Relaxed surfaces of Li4NaSbTe2Cs2 (P4/nmm)

Miller indices refer to the conventional cell with roughly a = 4.8 Å, c = 22.8 Å. A slab's termination, or an adsorbate's site, needn't be the most stable one. Unless it was free, the lattice is the bulk crystal's, which may come from another functional.

A (001) slab (4 Cs, 8 Li, 2 Na, 2 Sb and 4 Te atoms), relaxed in r2SCAN+rVV10 with the first 12 atoms held:
20
Lattice="4.8119 0 0 0 4.8119 0 0 0 36.8978" pbc="T T F"
Sb 1.203 1.203 12.466
Li 3.609 3.609 12.524
Li 3.609 1.203 13.944
Li 1.203 3.609 13.944
Li 1.203 1.203 15.364
Sb 3.609 3.609 15.422
Li 3.609 1.203 16.911
Li 1.203 3.609 16.911
Te 1.203 1.203 18.311
Cs 3.609 3.609 19.698
Cs 1.203 1.203 22.162
Te 3.609 3.609 23.576
Cs 1.203 1.203 7.881
Te 3.609 3.609 9.354
Li 3.609 1.203 10.845
Li 1.203 3.609 10.845
Na 3.609 1.203 25.512
Na 1.203 3.609 25.512
Te 1.203 1.203 27.441
Cs 3.609 3.609 28.945

A (103) slab (12 Cs, 24 Li, 6 Na, 6 Sb and 12 Te atoms), relaxed in r2SCAN+rVV10 with the first 22 atoms held:
60
Lattice="4.8119 0 0 0 27.1396 0 0 0 28.5953" pbc="T T F"
Cs 1.203 1.673 12.265
Cs 3.609 15.229 12.256
Li 1.203 20.178 12.524
Li 1.203 25.173 12.82
Cs 1.203 11.862 12.982
Na 1.203 7.811 13.279
Li 3.609 21.381 13.279
Te 3.609 26.358 13.564
Li 1.203 17.588 13.738
Sb 1.203 22.632 14.065
Te 1.203 4.957 14.328
Te 3.609 9.385 14.268
Sb 3.609 18.849 14.53
Li 3.609 23.893 14.857
Te 1.203 15.123 15.031
Na 3.609 6.531 15.316
Li 1.203 20.101 15.316
Cs 3.609 2.48 15.613
Li 3.609 16.309 15.775
Li 3.609 21.303 16.072
Cs 3.609 12.669 16.331
Cs 1.203 26.253 16.339
Cs 1.203 4.559 7.928
Cs 1.203 14.703 8.522
Li 1.203 0.536 8.843
Li 1.203 22.587 8.87
Na 1.203 10.513 8.992
Te 3.609 1.988 9.217
Li 3.609 24.062 9.197
Li 1.203 19.914 9.662
Te 3.609 12.201 9.836
Sb 1.203 25.14 9.98
Te 1.203 7.675 10.058
Sb 3.609 21.398 10.177
Li 3.609 26.585 10.521
Te 1.203 17.585 10.876
Na 3.609 9.228 11.033
Li 1.203 22.643 11.339
Cs 3.609 5.188 11.44
Li 3.609 18.802 11.397
Li 3.609 23.991 11.864
Li 1.203 17.491 16.731
Cs 1.203 9.154 17.155
Li 1.203 22.68 17.199
Li 3.609 18.839 17.256
Na 1.203 5.114 17.563
Te 3.609 23.897 17.72
Li 1.203 14.897 18.074
Sb 1.203 20.084 18.418
Te 3.609 6.667 18.537
Sb 3.609 16.341 18.615
Te 1.203 2.141 18.76
Li 3.609 21.568 18.933
Te 1.203 12.354 19.378
Li 1.203 17.419 19.398
Na 3.609 3.829 19.603
Li 3.609 18.894 19.725
Li 3.609 13.806 19.753
Cs 3.609 26.779 20.073
Cs 3.609 9.783 20.668

A (001) slab (4 Cs, 8 Li, 2 Na, 2 Sb and 4 Te atoms), relaxed in r2SCAN+rVV10:
20
Lattice="4.8119 0 0 0 4.8119 0 0 0 39.3618" pbc="T T F"
Na 3.609 1.203 7.924
Te 1.203 1.203 9.503
Cs 3.609 3.609 11.044
Cs 1.203 1.203 13.535
Te 3.609 3.609 15.032
Li 3.609 1.203 16.519
Li 1.203 3.609 16.519
Sb 1.203 1.203 18.118
Li 3.609 3.609 18.199
Li 3.609 1.203 19.681
Li 1.203 3.609 19.681
Li 1.203 1.203 21.163
Sb 3.609 3.609 21.244
Li 3.609 1.203 22.843
Li 1.203 3.609 22.843
Te 1.203 1.203 24.33
Cs 3.609 3.609 25.827
Cs 1.203 1.203 28.318
Te 3.609 3.609 29.859
Na 1.203 3.609 31.438

A (001) slab (8 Cs, 16 Li, 4 Na, 4 Sb and 8 Te atoms), relaxed in r2SCAN+rVV10 with the first 21 atoms held:
40
Lattice="4.8119 0 0 0 4.8119 0 0 0 59.8796" pbc="T T F"
Te 1.203 1.203 18.311
Cs 3.609 3.609 19.698
Cs 1.203 1.203 22.162
Te 3.609 3.609 23.576
Na 3.609 1.203 25.435
Na 1.203 3.609 25.435
Te 1.203 1.203 27.294
Cs 3.609 3.609 28.708
Cs 1.203 1.203 31.172
Te 3.609 3.609 32.559
Li 3.609 1.203 33.959
Li 1.203 3.609 33.959
Sb 1.203 1.203 35.448
Li 3.609 3.609 35.506
Li 3.609 1.203 36.926
Li 1.203 3.609 36.926
Li 1.203 1.203 38.346
Sb 3.609 3.609 38.404
Li 3.609 1.203 39.893
Li 1.203 3.609 39.893
Te 1.203 1.203 41.293
Cs 1.203 1.203 7.522
Te 3.609 3.609 8.993
Li 3.609 1.203 10.48
Li 1.203 3.609 10.48
Sb 1.203 1.203 12.078
Li 3.609 3.609 12.155
Li 3.609 1.203 13.643
Li 1.203 3.609 13.643
Li 1.203 1.203 15.132
Sb 3.609 3.609 15.211
Li 3.609 1.203 16.805
Li 1.203 3.609 16.805
Cs 3.609 3.609 42.802
Cs 1.203 1.203 45.297
Te 3.609 3.609 46.811
Na 3.609 1.203 48.737
Na 1.203 3.609 48.737
Te 1.203 1.203 50.669
Cs 3.609 3.609 52.173

A (103) slab (20 Cs, 40 Li, 10 Na, 10 Sb and 20 Te atoms), relaxed in r2SCAN+rVV10 with the first 40 atoms held:
100
Lattice="4.8119 0 0 0 27.1396 0 0 0 36.7447" pbc="T T F"
Te 1.203 4.957 14.328
Sb 3.609 18.849 14.53
Li 3.609 23.893 14.857
Te 1.203 15.123 15.031
Na 3.609 6.531 15.316
Li 1.203 20.101 15.316
Cs 3.609 2.48 15.613
Li 3.609 16.309 15.775
Li 3.609 21.303 16.072
Cs 3.609 12.669 16.331
Cs 1.203 26.253 16.339
Li 1.203 17.619 16.598
Li 1.203 22.614 16.895
Cs 1.203 9.303 17.057
Na 1.203 5.251 17.354
Li 3.609 18.821 17.354
Te 3.609 23.799 17.639
Li 1.203 15.029 17.813
Sb 1.203 20.073 18.14
Te 3.609 6.825 18.342
Te 1.203 2.398 18.402
Sb 3.609 16.29 18.605
Li 3.609 21.334 18.932
Te 1.203 12.564 19.106
Na 3.609 3.972 19.391
Li 1.203 17.541 19.391
Cs 3.609 27.06 19.688
Li 3.609 13.749 19.85
Li 3.609 18.744 20.146
Cs 3.609 10.11 20.405
Cs 1.203 23.694 20.414
Li 1.203 15.059 20.673
Li 1.203 20.054 20.969
Cs 1.203 6.743 21.132
Na 1.203 2.692 21.428
Li 3.609 16.262 21.428
Te 3.609 21.239 21.714
Li 1.203 12.469 21.888
Sb 1.203 17.513 22.215
Te 3.609 4.266 22.417
Cs 1.203 4.499 7.74
Cs 1.203 14.749 8.296
Li 1.203 0.465 8.744
Na 1.203 10.453 8.668
Li 1.203 22.526 8.868
Te 3.609 1.967 9.074
Li 3.609 24.007 9.185
Te 3.609 12.171 9.478
Li 1.203 19.853 9.708
Te 1.203 7.637 9.854
Sb 1.203 25.099 9.957
Sb 3.609 21.337 10.153
Li 3.609 26.572 10.468
Na 3.609 9.212 10.782
Te 1.203 17.464 10.849
Li 1.203 22.561 11.349
Cs 3.609 5.198 11.381
Li 3.609 18.716 11.398
Li 3.609 24.011 11.846
Cs 1.203 1.825 12.068
Cs 3.609 15.046 12.162
Cs 1.203 11.865 12.532
Li 1.203 19.943 12.661
Li 1.203 25.228 12.812
Na 1.203 7.827 13.023
Li 3.609 21.375 13.165
Te 3.609 26.464 13.486
Li 1.203 17.466 13.678
Te 3.609 9.439 14.037
Sb 1.203 22.619 14.054
Sb 3.609 13.743 22.691
Te 1.203 26.924 22.708
Li 3.609 18.897 23.067
Te 1.203 9.898 23.258
Li 1.203 14.988 23.58
Na 3.609 1.396 23.722
Li 3.609 11.135 23.933
Li 3.609 16.419 24.084
Cs 3.609 24.498 24.213
Cs 1.203 21.316 24.583
Cs 3.609 7.398 24.677
Li 1.203 12.352 24.898
Li 1.203 17.647 25.347
Cs 1.203 4.025 25.364
Li 3.609 13.802 25.396
Te 3.609 18.899 25.896
Na 1.203 0.011 25.962
Li 1.203 9.79 26.277
Sb 1.203 15.026 26.592
Sb 3.609 11.264 26.787
Te 3.609 1.586 26.89
Li 3.609 16.509 27.037
Te 1.203 24.192 27.267
Li 1.203 12.355 27.56
Te 1.203 7.256 27.671
Li 3.609 13.837 27.876
Li 3.609 8.758 28
Na 3.609 25.909 28.077
Cs 3.609 21.614 28.449
Cs 3.609 4.724 29.005

A (113) slab (16 Cs, 32 Li, 8 Na, 8 Sb and 16 Te atoms), relaxed in r2SCAN+rVV10 with the first 32 atoms held:
80
Lattice="6.8051 0 0 3.4025 25.1468 0 0 0 28.8184" pbc="T T F"
Sb 6.805 20.343 12.254
Li 3.403 20.396 12.278
Li 5.104 25.096 12.504
Li 8.506 25.096 12.504
Cs 6.805 12.802 12.628
Na 1.701 9.12 12.854
Na 5.104 9.12 12.854
Cs 6.805 5.439 13.081
Li 5.104 18.292 13.205
Li 8.506 18.292 13.205
Li 6.805 22.992 13.431
Sb 3.403 23.045 13.454
Cs 3.403 15.054 13.628
Te 3.403 6.731 13.655
Te 6.805 16.322 14.191
Li 5.104 21.003 14.409
Li 8.506 21.003 14.409
Te 3.403 0.538 14.627
Cs 6.805 1.806 15.19
Te 6.805 10.129 15.164
Sb 3.403 18.962 15.364
Li 6.805 19.015 15.388
Li 5.104 23.715 15.614
Li 8.506 23.715 15.614
Cs 3.403 11.421 15.738
Na 1.701 7.739 15.964
Na 5.104 7.739 15.964
Cs 3.403 4.058 16.19
Li 5.104 16.91 16.314
Li 8.506 16.91 16.314
Li 3.403 21.61 16.54
Sb 6.805 21.664 16.564
Cs 6.805 4.817 8.06
Te 3.403 3.461 8.308
Cs 3.403 14.522 8.432
Li 5.305 23.143 8.5
Li 8.31 23.147 8.5
Te 6.805 13.085 8.63
Sb 3.403 21.58 9.195
Li 1.971 1.485 9.414
Li 4.834 1.485 9.413
Na 1.567 10.782 9.601
Na 5.238 10.782 9.601
Cs 3.403 6.911 9.767
Li 5.022 19.669 10.143
Li 8.589 19.669 10.142
Te 6.805 8.235 10.337
Cs 6.805 16.356 10.324
Sb 6.805 24.444 10.305
Li 3.403 24.218 10.538
Te 3.403 17.606 10.975
Li 5.201 22.305 11.244
Li 8.41 22.305 11.243
Te 6.805 1.944 11.29
Te 3.403 11.517 11.885
Cs 3.403 3.318 12.055
Cs 6.805 13.542 16.764
Te 6.805 5.343 16.933
Te 3.402 14.916 17.529
Li 5.2 19.702 17.576
Li 8.409 19.702 17.575
Te 3.402 24.401 17.843
Li 3.402 17.789 18.28
Cs 3.402 0.504 18.494
Te 3.402 8.625 18.482
Sb 6.805 17.563 18.513
Li 5.021 22.337 18.676
Li 8.588 22.338 18.675
Cs 6.805 9.948 19.051
Na 1.835 6.077 19.217
Na 4.97 6.077 19.217
Li 5.373 15.375 19.405
Li 8.236 15.375 19.405
Sb 3.402 20.426 19.623
Te 3.402 3.774 20.188
Li 5.301 18.859 20.319
Li 8.305 18.864 20.318
Cs 6.805 2.337 20.386
Te 6.805 13.398 20.511
Cs 3.402 12.043 20.759

A (100) slab (12 Cs, 24 Li, 6 Na, 6 Sb and 12 Te atoms), relaxed in r2SCAN+rVV10 with the first 20 atoms held:
60
Lattice="4.8119 0 0 0 22.9818 0 0 0 28.4098" pbc="T T F"
Li 1.203 0 13.002
Sb 3.609 1.478 13.002
Li 1.203 2.967 13.002
Cs 3.609 5.754 13.002
Te 3.609 9.632 13.002
Na 1.203 11.491 13.002
Cs 3.609 14.764 13.002
Te 3.609 18.615 13.002
Li 1.203 20.015 13.002
Li 3.609 21.562 13.002
Li 3.609 0 15.408
Li 1.203 1.42 15.408
Li 3.609 2.967 15.408
Te 1.203 4.367 15.408
Cs 1.203 8.218 15.408
Na 3.609 11.491 15.408
Te 1.203 13.35 15.408
Cs 1.203 17.228 15.408
Li 3.609 20.015 15.408
Sb 1.203 21.504 15.408
Cs 3.609 5.683 7.542
Na 1.203 11.057 7.746
Cs 3.609 14.796 7.68
Te 3.609 9.431 7.849
Te 3.609 18.564 8.049
Li 1.203 0.095 8.204
Sb 3.609 1.418 8.175
Li 1.203 2.758 8.231
Li 1.203 19.656 8.347
Li 3.609 21.476 8.444
Te 1.203 13.286 10.181
Na 3.609 11.355 10.285
Te 1.203 4.483 10.401
Cs 1.203 8.232 10.412
Li 3.609 3.047 10.477
Sb 1.203 21.443 10.532
Li 3.609 0.022 10.616
Li 1.203 1.431 10.588
Cs 1.203 17.076 10.557
Li 3.609 19.857 10.568
Li 1.203 3.125 17.842
Li 3.609 21.551 17.821
Li 1.203 22.96 17.793
Sb 3.609 1.539 17.877
Cs 3.609 5.906 17.852
Li 1.203 19.935 17.933
Cs 3.609 14.75 17.997
Te 3.609 18.499 18.009
Na 1.203 11.627 18.125
Te 3.609 9.695 18.229
Li 1.203 1.505 19.966
Li 3.609 3.326 20.062
Li 3.609 20.224 20.179
Sb 1.203 21.564 20.235
Li 3.609 22.886 20.206
Te 1.203 4.418 20.361
Te 1.203 13.551 20.561
Cs 1.203 8.186 20.73
Na 3.609 11.925 20.664
Cs 1.203 17.299 20.868

A (108) slab (20 Cs, 40 Li, 10 Na, 10 Sb and 20 Te atoms), relaxed in r2SCAN+rVV10 with the first 40 atoms held:
100
Lattice="4.8119 0 0 0 44.8336 0 0 0 28.205" pbc="T T F"
Li 3.609 17.49 12.171
Sb 3.609 20.319 12.217
Li 3.609 25.936 12.238
Na 3.609 0.726 12.253
Li 3.609 23.143 12.253
Li 3.609 28.795 12.334
Te 3.609 31.579 12.302
Cs 1.203 34.355 12.26
Te 3.609 3.744 12.615
Cs 1.203 6.535 12.596
Cs 3.609 37.684 13.142
Te 1.203 40.475 13.123
Te 1.203 12.641 13.436
Li 1.203 15.424 13.405
Cs 3.609 9.864 13.479
Li 1.203 18.283 13.5
Li 1.203 21.077 13.486
Sb 1.203 23.9 13.522
Na 1.203 43.494 13.486
Li 1.203 26.729 13.567
Li 3.609 13.358 14.638
Sb 3.609 16.187 14.683
Li 3.609 19.011 14.719
Li 3.609 21.805 14.705
Cs 1.203 30.224 14.726
Na 3.609 41.428 14.719
Li 3.609 24.664 14.8
Te 3.609 27.447 14.769
Cs 1.203 2.403 15.063
Te 3.609 44.446 15.082
Cs 3.609 33.553 15.609
Te 1.203 36.343 15.59
Cs 3.609 5.732 15.945
Te 1.203 8.509 15.903
Li 1.203 11.292 15.871
Li 1.203 14.151 15.967
Li 1.203 16.945 15.952
Sb 1.203 19.769 15.988
Li 1.203 22.598 16.034
Na 1.203 39.362 15.952
Li 3.609 31.761 7.108
Cs 3.609 1.437 7.915
Cs 3.609 17.896 8.141
Te 1.203 4.205 8.161
Li 1.203 23.216 8.301
Sb 1.203 31.935 8.283
Na 1.203 7.138 8.352
Te 1.203 20.608 8.357
Li 1.203 34.61 8.603
Li 1.203 29.371 8.711
Li 1.203 25.943 8.829
Li 3.609 21.453 9.378
Sb 3.609 24.373 9.477
Te 3.609 35.802 9.621
Cs 1.203 38.461 9.59
Na 3.609 5.094 9.681
Li 3.609 32.627 9.684
Te 3.609 8.318 9.93
Cs 1.203 10.925 9.856
Li 3.609 27.103 9.865
Cs 3.609 41.934 10.559
Te 1.203 44.648 10.557
Li 1.203 19.382 10.799
Na 1.203 2.882 10.884
Te 1.203 16.653 10.866
Cs 3.609 14.003 10.954
Li 1.203 22.04 10.964
Sb 1.203 27.841 10.967
Li 1.203 30.842 10.979
Li 1.203 24.948 11.051
Li 3.609 9.246 17.226
Sb 3.609 12.247 17.238
Li 3.609 15.14 17.154
Li 3.609 18.047 17.241
Te 3.609 23.435 17.339
Cs 1.203 26.085 17.251
Na 3.609 37.206 17.321
Li 3.609 20.705 17.406
Te 3.609 40.273 17.648
Cs 1.203 42.987 17.646
Li 1.203 12.985 18.34
Cs 3.609 29.163 18.349
Te 1.203 31.769 18.275
Li 1.203 7.461 18.521
Na 1.203 34.994 18.524
Cs 3.609 1.627 18.615
Te 1.203 4.286 18.584
Sb 1.203 15.715 18.728
Li 1.203 18.635 18.827
Li 3.609 14.145 19.376
Li 3.609 10.717 19.494
Li 3.609 5.478 19.602
Te 3.609 19.479 19.848
Sb 3.609 8.152 19.922
Li 3.609 16.872 19.904
Na 3.609 32.949 19.853
Te 3.609 35.883 20.044
Cs 1.203 22.191 20.064
Cs 1.203 38.651 20.29
Li 1.203 8.327 21.097

A (111) slab (16 Cs, 32 Li, 8 Na, 8 Sb and 16 Te atoms), relaxed in r2SCAN+rVV10:
80
Lattice="6.8051 0 0 3.4025 23.2324 0 0 0 30.7125" pbc="T T F"
Cs 3.429 13.979 7.913
Te 6.824 12.608 8.312
Li 5.306 19.292 8.597
Cs 6.89 16.297 9.076
Te 3.408 17.737 9.337
Li 5.102 22.166 9.251
Li 1.583 1.861 9.472
Li 9.403 20.707 9.691
Na 1.561 10.566 9.807
Na 5.236 10.583 9.797
Sb 6.816 20.549 10.291
Sb 6.696 0.215 10.574
Li 3.914 0.174 10.653
Cs 6.665 4.549 10.712
Te 3.329 3.174 10.82
Cs 3.358 6.933 11.337
Te 6.778 8.372 11.291
Li 8.564 18.698 11.539
Li 4.967 18.763 11.476
Te 3.398 11.819 11.842
Cs 6.801 13.261 12.139
Li 5.009 21.76 12.057
Li 8.593 21.677 12.229
Li 1.708 1.536 12.44
Li 5.118 1.628 12.523
Cs 3.408 15.599 12.565
Te 6.798 16.972 12.877
Na 1.679 9.858 13.45
Li 6.651 19.983 13.426
Na 5.11 9.861 13.454
Sb 3.423 19.898 13.565
Sb 6.816 23.063 13.949
Li 3.443 22.971 14.114
Te 6.809 2.86 14.316
Cs 3.388 4.169 14.529
Li 5.116 18.068 14.885
Li 8.465 18.095 14.853
Cs 6.801 6.602 14.953
Te 3.399 7.937 15.122
Li 8.442 21.222 15.321
Li 5.169 21.257 15.391
Te 6.809 11.308 15.591
Li 5.091 1.178 15.827
Cs 3.407 12.644 15.759
Li 1.742 1.151 15.859
Cs 6.819 15.077 16.183
Te 3.399 16.385 16.396
Li 3.362 19.507 16.599
Sb 6.794 19.415 16.764
Sb 3.382 22.58 17.148
Na 1.723 9.388 17.263
Na 5.097 9.385 17.258
Li 6.959 22.495 17.287
Te 3.409 2.274 17.836
Cs 6.799 3.647 18.148
Li 5.09 17.617 18.189
Li 8.5 17.71 18.273
Li 5.017 20.801 18.484
Cs 3.406 5.984 18.573
Li 8.601 20.718 18.656
Te 6.81 7.426 18.871
Li 1.644 0.548 19.174
Li 5.241 0.483 19.236
Te 3.43 10.874 19.422
Cs 6.849 12.313 19.375
Te 6.878 16.072 19.892
Cs 3.543 14.696 20
Sb 3.512 19.031 20.138
Li 6.294 19.072 20.059
Sb 6.795 21.93 20.421
Na 1.841 8.68 20.905
Na 4.972 8.663 20.916
Li 4.207 21.771 21.022
Li 8.624 17.385 21.241
Te 6.8 1.509 21.375
Li 8.508 20.312 21.462
Cs 3.317 2.948 21.637
Li 8.305 23.186 22.116
Te 3.384 6.638 22.4
Cs 6.779 5.266 22.8

A (100) slab (20 Cs, 40 Li, 10 Na, 10 Sb and 20 Te atoms), relaxed in r2SCAN+rVV10 with the first 40 atoms held:
100
Lattice="4.8119 0 0 0 22.9818 0 0 0 38.0336" pbc="T T F"
Li 3.609 0 15.408
Li 1.203 1.42 15.408
Li 3.609 2.967 15.408
Te 1.203 4.367 15.408
Cs 1.203 8.218 15.408
Na 3.609 11.491 15.408
Te 1.203 13.35 15.408
Cs 1.203 17.228 15.408
Li 3.609 20.015 15.408
Sb 1.203 21.504 15.408
Li 1.203 0 17.814
Sb 3.609 1.478 17.814
Li 1.203 2.967 17.814
Cs 3.609 5.754 17.814
Te 3.609 9.632 17.814
Na 1.203 11.491 17.814
Cs 3.609 14.764 17.814
Te 3.609 18.615 17.814
Li 1.203 20.015 17.814
Li 3.609 21.562 17.814
Li 3.609 0 20.22
Li 1.203 1.42 20.22
Li 3.609 2.967 20.22
Te 1.203 4.367 20.22
Cs 1.203 8.218 20.22
Na 3.609 11.491 20.22
Te 1.203 13.35 20.22
Cs 1.203 17.228 20.22
Li 3.609 20.015 20.22
Sb 1.203 21.504 20.22
Li 1.203 0 22.626
Sb 3.609 1.478 22.626
Li 1.203 2.967 22.626
Cs 3.609 5.754 22.626
Te 3.609 9.632 22.626
Na 1.203 11.491 22.626
Cs 3.609 14.764 22.626
Te 3.609 18.615 22.626
Li 1.203 20.015 22.626
Li 3.609 21.562 22.626
Cs 3.609 5.598 7.427
Na 1.203 10.967 7.464
Cs 3.609 14.832 7.452
Te 3.609 9.339 7.637
Te 3.609 18.554 8.002
Li 1.203 0.055 8.238
Sb 3.609 1.368 8.157
Li 1.203 2.707 8.217
Li 1.203 19.639 8.339
Li 3.609 21.442 8.439
Te 1.203 13.233 9.881
Na 3.609 11.293 10.014
Te 1.203 4.501 10.322
Cs 1.203 8.258 10.269
Li 3.609 3.041 10.433
Cs 1.203 17 10.475
Li 3.609 0.007 10.608
Li 1.203 1.423 10.627
Li 3.609 19.782 10.562
Sb 1.203 21.39 10.553
Na 1.203 11.555 12.731
Cs 3.609 14.504 12.694
Te 3.609 9.755 12.832
Li 1.203 3.066 12.925
Cs 3.609 5.878 12.856
Li 3.609 21.502 12.928
Sb 3.609 1.522 12.953
Te 3.609 18.438 12.97
Li 1.203 19.877 12.962
Li 1.203 22.973 12.985
Li 3.609 0.009 25.049
Li 1.203 1.48 25.106
Li 3.609 3.104 25.071
Te 1.203 4.544 25.064
Li 3.609 19.915 25.109
Sb 1.203 21.459 25.081
Te 1.203 13.227 25.202
Cs 1.203 17.104 25.178
Cs 1.203 8.477 25.34
Na 3.609 11.427 25.303
Li 3.609 21.559 27.407
Li 1.203 22.974 27.426
Sb 3.609 1.592 27.481
Li 1.203 3.2 27.471
Cs 3.609 5.982 27.559
Li 1.203 19.941 27.6
Te 3.609 18.481 27.712
Cs 3.609 14.724 27.764
Na 1.203 11.688 28.019
Te 3.609 9.749 28.152
Li 1.203 1.54 29.595
Li 3.609 3.343 29.694
Li 3.609 20.275 29.817
Li 3.609 22.927 29.796
Sb 1.203 21.614 29.877
Te 1.203 4.428 30.031
Te 1.203 13.643 30.396
Cs 1.203 8.15 30.581
Na 3.609 12.015 30.57
Cs 1.203 17.384 30.607

A (108) slab (32 Cs, 64 Li, 16 Na, 16 Sb and 32 Te atoms), relaxed in r2SCAN+rVV10 with the first 60 atoms held:
160
Lattice="4.8119 0 0 0 44.8336 0 0 0 35.6048" pbc="T T F"
Li 3.609 13.358 14.638
Sb 3.609 16.187 14.683
Li 3.609 19.011 14.719
Li 3.609 21.805 14.705
Cs 1.203 30.224 14.726
Na 3.609 41.428 14.719
Li 3.609 24.664 14.8
Te 3.609 27.447 14.769
Cs 1.203 2.403 15.063
Te 3.609 44.446 15.082
Cs 3.609 33.553 15.609
Te 1.203 36.343 15.59
Cs 3.609 5.732 15.945
Te 1.203 8.509 15.903
Li 1.203 11.292 15.871
Li 1.203 14.151 15.967
Li 1.203 16.945 15.952
Sb 1.203 19.769 15.988
Li 1.203 22.598 16.034
Na 1.203 39.362 15.952
Li 3.609 9.227 17.105
Sb 3.609 12.056 17.15
Li 3.609 14.879 17.186
Li 3.609 17.673 17.172
Te 3.609 23.315 17.235
Cs 1.203 26.092 17.193
Na 3.609 37.296 17.186
Li 3.609 20.532 17.267
Te 3.609 40.315 17.548
Cs 1.203 43.105 17.529
Cs 3.609 29.421 18.075
Te 1.203 32.212 18.056
Li 1.203 7.161 18.338
Cs 3.609 1.601 18.412
Te 1.203 4.377 18.369
Li 1.203 10.02 18.433
Li 1.203 12.813 18.419
Na 1.203 35.23 18.419
Sb 1.203 15.637 18.455
Li 1.203 18.466 18.5
Li 3.609 5.095 19.571
Sb 3.609 7.924 19.616
Li 3.609 13.541 19.638
Li 3.609 10.748 19.652
Li 3.609 16.4 19.733
Te 3.609 19.184 19.702
Cs 1.203 21.96 19.66
Na 3.609 33.164 19.652
Te 3.609 36.183 20.015
Cs 1.203 38.974 19.996
Cs 3.609 25.289 20.542
Te 1.203 28.08 20.523
Te 1.203 0.246 20.836
Li 1.203 3.029 20.805
Li 1.203 5.888 20.9
Li 1.203 8.682 20.886
Sb 1.203 11.505 20.922
Na 1.203 31.099 20.886
Cs 3.609 42.303 20.878
Li 1.203 14.334 20.967
Li 3.609 31.79 7.082
Cs 3.609 1.572 7.829
Cs 3.609 17.831 8.018
Te 1.203 4.343 8.062
Na 1.203 7.286 8.059
Li 1.203 23.161 8.235
Te 1.203 20.547 8.256
Sb 1.203 31.961 8.262
Li 1.203 34.649 8.481
Li 1.203 29.384 8.67
Li 1.203 25.901 8.754
Li 3.609 21.392 9.265
Sb 3.609 24.318 9.392
Cs 1.203 38.54 9.42
Na 3.609 5.262 9.524
Te 3.609 35.866 9.48
Te 3.609 8.503 9.616
Cs 1.203 11.105 9.588
Li 3.609 32.635 9.656
Li 3.609 27.037 9.792
Te 1.203 0.01 10.497
Cs 3.609 42.093 10.478
Te 1.203 16.546 10.72
Li 1.203 19.272 10.679
Na 1.203 3.086 10.83
Cs 3.609 13.912 10.898
Li 1.203 21.918 10.898
Sb 1.203 27.812 10.882
Li 1.203 24.874 10.984
Li 1.203 30.88 10.957
Li 3.609 17.382 11.976
Sb 3.609 20.193 12.094
Li 3.609 23.006 12.075
Li 3.609 28.893 12.052
Cs 1.203 34.464 12.097
Na 3.609 0.961 12.154
Cs 1.203 6.808 12.18
Li 3.609 25.833 12.191
Te 3.609 31.658 12.304
Te 3.609 4.019 12.544
Te 1.203 40.5 12.934
Cs 3.609 37.656 13.05
Te 1.203 12.551 13.312
Li 1.203 15.364 13.306
Na 1.203 43.576 13.347
Cs 3.609 9.772 13.371
Li 1.203 18.251 13.412
Li 1.203 20.978 13.442
Sb 1.203 23.807 13.458
Li 1.203 26.659 13.541
Li 3.609 1.034 22.064
Sb 3.609 3.886 22.147
Li 3.609 6.715 22.163
Li 3.609 9.442 22.193
Cs 1.203 17.92 22.233
Li 3.609 12.329 22.299
Te 3.609 15.142 22.293
Na 3.609 28.951 22.257
Cs 1.203 34.87 22.555
Te 3.609 32.027 22.67
Te 1.203 23.674 23.061
Te 1.203 40.869 23.3
Li 1.203 1.86 23.414
Cs 3.609 20.885 23.425
Li 1.203 4.687 23.53
Sb 1.203 7.499 23.511
Na 1.203 26.731 23.451
Cs 3.609 38.063 23.508
Li 1.203 10.311 23.629
Li 1.203 43.633 23.553
Li 3.609 2.819 24.62
Li 3.609 41.646 24.648
Li 3.609 5.775 24.706
Cs 1.203 13.781 24.707
Sb 3.609 44.714 24.723
Na 3.609 24.607 24.775
Li 3.609 8.42 24.926
Te 3.609 11.147 24.885
Te 3.609 27.682 25.107
Cs 1.203 30.433 25.127
Li 1.203 0.656 25.813
Li 1.203 39.891 25.949
Cs 3.609 16.588 26.017
Te 1.203 19.19 25.989
Na 1.203 22.43 26.08
Te 1.203 36.66 26.125
Sb 1.203 3.375 26.213
Cs 3.609 33.986 26.185
Li 1.203 6.301 26.34
Li 3.609 1.792 26.851
Li 3.609 43.143 26.935
Li 3.609 37.878 27.124
Te 3.609 7.146 27.348
Sb 3.609 40.565 27.342
Li 3.609 4.532 27.369
Na 3.609 20.407 27.546
Te 3.609 23.35 27.543
Cs 1.203 9.862 27.587
Cs 1.203 26.12 27.776
Li 1.203 40.737 28.523
